Relaxed structures: CsRb3Pt2Bi4

Superlattices of CsRb3Pt2Bi4 and CsRb3Pt2Sb4 were built with (100) interfaces. Each has n planes of Bi and then n of Sb, and n was varied. Indices refer to the conventional cell of the ordered crystal (Amm2). Each stands free: its atoms and lattice relaxed, so the two kinds of layer share one in-plane lattice. The two pure crystals are given unstrained, in the same structure.

CsRb3Pt2Bi4 (Amm2), unstable to distortion according to a learned potential, relaxed in HSE06 (VASP):
{"group": "Amm2", "cell": {"a": 7.013, "b": 7.589, "c": 14.773}, "sites": [["Bi", "4d", 0, 0.1954, 0.1006], ["Bi", "4e", 0.5, 0.1953, 0.897], ["Cs", "2b", 0.5, 0, 0.6097], ["Pt", "4c", 0.2517, 0, 0.9999], ["Rb", "2a", 0, 0, 0.3949], ["Rb", "2a", 0, 0, 0.8083], ["Rb", "2b", 0.5, 0, 0.1921]]}

CsRb3Pt2Bi4 (Amm2), unstable to distortion according to a learned potential, relaxed in PBEsol (VASP):
{"group": "Amm2", "cell": {"a": 6.852, "b": 7.325, "c": 14.752}, "sites": [["Bi", "4d", 0, 0.2044, 0.1018], ["Bi", "4e", 0.5, 0.2046, 0.8954], ["Cs", "2b", 0.5, 0, 0.6095], ["Pt", "4c", 0.2528, 0, 0.0002], ["Rb", "2a", 0, 0, 0.395], ["Rb", "2a", 0, 0, 0.8099], ["Rb", "2b", 0.5, 0, 0.1908]]}

CsRb3Pt2Bi4 (Amm2), unstable to distortion according to a learned potential, relaxed in r2SCAN (VASP):
{"group": "Amm2", "cell": {"a": 7.001, "b": 7.523, "c": 14.753}, "sites": [["Bi", "4d", 0, 0.1982, 0.1016], ["Bi", "4e", 0.5, 0.1981, 0.8958], ["Cs", "2b", 0.5, 0, 0.6101], ["Pt", "4c", 0.2519, 0, 0], ["Rb", "2a", 0, 0, 0.3947], ["Rb", "2a", 0, 0, 0.8097], ["Rb", "2b", 0.5, 0, 0.1907]]}

CsRb3Pt2Bi2Sb2 (Amm2), 1 + 1 superlattice, relaxed in PBEsol (VASP):
{"group": "Amm2", "cell": {"a": 6.791, "b": 7.322, "c": 14.594}, "sites": [["Bi", "4d", 0, 0.2038, 0.8973], ["Cs", "2b", 0.5, 0, 0.3949], ["Pt", "4c", 0.2555, 0, 0.0009], ["Rb", "2a", 0, 0, 0.1912], ["Rb", "2a", 0, 0, 0.6059], ["Rb", "2b", 0.5, 0, 0.8039], ["Sb", "4e", 0.5, 0.1934, 0.1039]]}

CsRb3Pt2Bi2Sb2 (Amm2), 1 + 1 superlattice, relaxed in r2SCAN (VASP):
{"group": "Amm2", "cell": {"a": 6.944, "b": 7.519, "c": 14.582}, "sites": [["Bi", "4e", 0.5, 0.1978, 0.8979], ["Cs", "2a", 0, 0, 0.3932], ["Pt", "4c", 0.2447, 0, 0.0013], ["Rb", "2a", 0, 0, 0.804], ["Rb", "2b", 0.5, 0, 0.1914], ["Rb", "2b", 0.5, 0, 0.6067], ["Sb", "4d", 0, 0.1874, 0.1032]]}

CsRb3Pt2Bi2Sb2 (Cm), 2 + 2 superlattice, relaxed in PBEsol (VASP) (doubtful: it relaxed to a cell whose proportions differ from the given one's by over 8%):
{"group": "Cm", "cell": {"a": 14.958, "b": 7.036, "c": 13.428, "beta": 90.0}, "sites": [["Bi", "4b", 0.1011, 0.2152, 0.1254], ["Bi", "4b", 0.3956, 0.2839, 0.8745], ["Cs", "2a", 0.107, 0.5, 0.3801], ["Cs", "2a", 0.1115, 0.5, 0.8696], ["Pt", "2a", 0.0002, 0, 0.9981], ["Pt", "2a", 0.0003, 0, 0.7497], ["Pt", "2a", 0.4995, 0.5, 0.2533], ["Pt", "2a", 0.4997, 0.5, 0.4988], ["Rb", "2a", 0.1904, 0, 0.8732], ["Rb", "2a", 0.195, 0, 0.377], ["Rb", "2a", 0.3047, 0.5, 0.6234], ["Rb", "2a", 0.31, 0.5, 0.1263], ["Rb", "2a", 0.3942, 0, 0.1315], ["Rb", "2a", 0.4006, 0, 0.619], ["Sb", "4b", 0.0989, 0.202, 0.6245], ["Sb", "4b", 0.3978, 0.2974, 0.3756]]}

CsRb3Pt2Bi2Sb2 (Cm), 2 + 2 superlattice, relaxed in r2SCAN (VASP) (doubtful: the k-mesh, or the interpolation on it, may be too coarse):
{"group": "Cm", "cell": {"a": 14.783, "b": 7.384, "c": 13.778, "beta": 90.0}, "sites": [["Bi", "4b", 0.1019, 0.2025, 0.8741], ["Bi", "4b", 0.3952, 0.2974, 0.1259], ["Cs", "2a", 0.1079, 0.5, 0.6202], ["Cs", "2a", 0.1109, 0.5, 0.1301], ["Pt", "2a", 0, 0, 0.0012], ["Pt", "2a", 0.0001, 0, 0.2519], ["Pt", "2a", 0.4994, 0.5, 0.7462], ["Pt", "2a", 0.4996, 0.5, 0.5009], ["Rb", "2a", 0.1907, 0, 0.1269], ["Rb", "2a", 0.1955, 0, 0.6229], ["Rb", "2a", 0.3042, 0.5, 0.3767], ["Rb", "2a", 0.3096, 0.5, 0.8735], ["Rb", "2a", 0.3942, 0, 0.8684], ["Rb", "2a", 0.3998, 0, 0.3809], ["Sb", "4b", 0.0995, 0.1911, 0.376], ["Sb", "4b", 0.3975, 0.3088, 0.6241]]}

CsRb3Pt2Sb4 (Amm2), relaxed in PBEsol (VASP):
{"group": "Amm2", "cell": {"a": 6.678, "b": 7.281, "c": 14.572}, "sites": [["Cs", "2b", 0.5, 0, 0.6052], ["Pt", "4c", 0.2525, 0, 0], ["Rb", "2a", 0, 0, 0.4006], ["Rb", "2a", 0, 0, 0.8032], ["Rb", "2b", 0.5, 0, 0.1968], ["Sb", "4d", 0, 0.1939, 0.1019], ["Sb", "4e", 0.5, 0.1941, 0.8952]]}
